Relaxed structures: P63/mmc V2AlC(0001) on Fd-3m C(111)

3 cells of V2AlC(0001) on 4 of C(111), with [01-10] along [10-1]; the film is strained by +0.9% and +0.9% in the plane and −0.6% along its normal. The learned potential PET-MAD placed the film on the substrate, for up to three pairs of terminations. DFT then relaxed up to 6 Å on each side of the interface, with the rest of the substrate held and the rest of the film rigid, and the same atoms of each slab alone.

The interface (6 Al, 62 C, 4 H and 12 V atoms), relaxed in r2SCAN+rVV10:
84
Lattice="5.0329 0 0 -2.5165 4.3586 0 0 0 40.32" pbc="T T F"
H 1.26 0.726 6.801
H 3.776 0.726 6.801
H 0.002 2.905 6.801
H 2.518 2.905 6.801
C 1.259 0.726 7.902
C 3.775 0.726 7.902
C 0 2.905 7.902
C 2.517 2.905 7.902
C 0.001 1.452 8.386
C 2.517 1.452 8.386
C -1.258 3.631 8.386
C 1.259 3.631 8.386
C 0 1.452 9.928
C 2.517 1.452 9.928
C -1.258 3.632 9.928
C 1.258 3.632 9.928
C 0 0 10.44
C 2.517 0 10.44
C -1.258 2.179 10.44
C 1.259 2.179 10.44
C 0 0 11.978
C 2.517 0 11.978
C -1.258 2.179 11.978
C 1.258 2.179 11.978
C 1.258 0.726 12.491
C 3.775 0.726 12.491
C 0 2.906 12.491
C 2.517 2.906 12.491
C 1.258 0.726 14.032
C 3.775 0.726 14.032
C 0 2.906 14.032
C 2.517 2.906 14.032
C 0 1.453 14.546
C 2.517 1.453 14.546
C -1.258 3.632 14.546
C 1.258 3.632 14.546
C 0 1.453 16.087
C 2.517 1.453 16.087
C -1.258 3.632 16.087
C 1.258 3.632 16.087
C 0 0 16.601
C 2.517 0 16.601
C -1.258 2.179 16.601
C 1.258 2.179 16.601
C -2.515 4.356 18.139
C -1.257 2.179 18.151
C 1.262 2.178 18.151
C 0.002 4.358 18.151
C 1.257 0.723 18.648
C 3.78 0.726 18.647
C 2.518 2.907 18.647
C 0.003 2.905 18.657
C 1.266 0.727 20.207
C 3.766 0.73 20.205
C 2.514 2.897 20.206
C 0.001 2.907 20.254
C 0.003 1.438 20.716
C 2.516 1.451 20.684
C -1.275 3.632 20.72
C 1.269 3.645 20.72
V 5.025 0.006 22.546
V 0 2.908 22.483
V 2.51 1.454 22.735
C 1.673 0.007 23.699
C 4.181 1.452 23.698
C 1.675 2.902 23.699
V 0.798 1.456 24.808
V -1.661 2.931 24.811
V 0.839 4.325 24.806
Al 2.508 1.45 26.957
Al -0.009 2.903 26.957
Al 2.508 4.356 26.957
V 0.83 1.451 29.097
V 3.347 2.904 29.097
V 0.83 4.356 29.097
C 4.185 1.451 30.218
C 1.669 2.904 30.218
C -0.848 4.357 30.218
V 2.509 1.45 31.331
V -0.007 2.903 31.331
V 2.509 4.356 31.331
Al 3.356 0.002 33.529
Al 0.839 1.455 33.529
Al -1.677 2.908 33.529

The strained slab of P63/mmc V2AlC(0001) alone (6 Al, 6 C and 12 V atoms), relaxed in r2SCAN+rVV10:
24
Lattice="5.0329 0 0 -2.5165 4.3586 0 0 0 24" pbc="T T F"
V 2.512 1.445 6.542
V -0.005 2.898 6.542
V 2.512 4.351 6.542
C 4.19 1.446 7.567
C 1.674 2.899 7.567
C -0.843 4.352 7.567
V 0.836 1.448 8.71
V 3.352 2.901 8.71
V 0.836 4.354 8.71
Al 2.511 1.444 10.871
Al -0.005 2.897 10.871
Al 2.511 4.35 10.871
V 0.834 1.445 13.011
V 3.35 2.898 13.011
V 0.834 4.351 13.011
C 4.189 1.445 14.131
C 1.672 2.898 14.131
C -0.844 4.351 14.131
V 2.513 1.444 15.244
V -0.003 2.897 15.244
V 2.513 4.35 15.244
Al 0.843 1.449 17.443
Al -1.674 2.902 17.443
Al 0.843 4.355 17.443
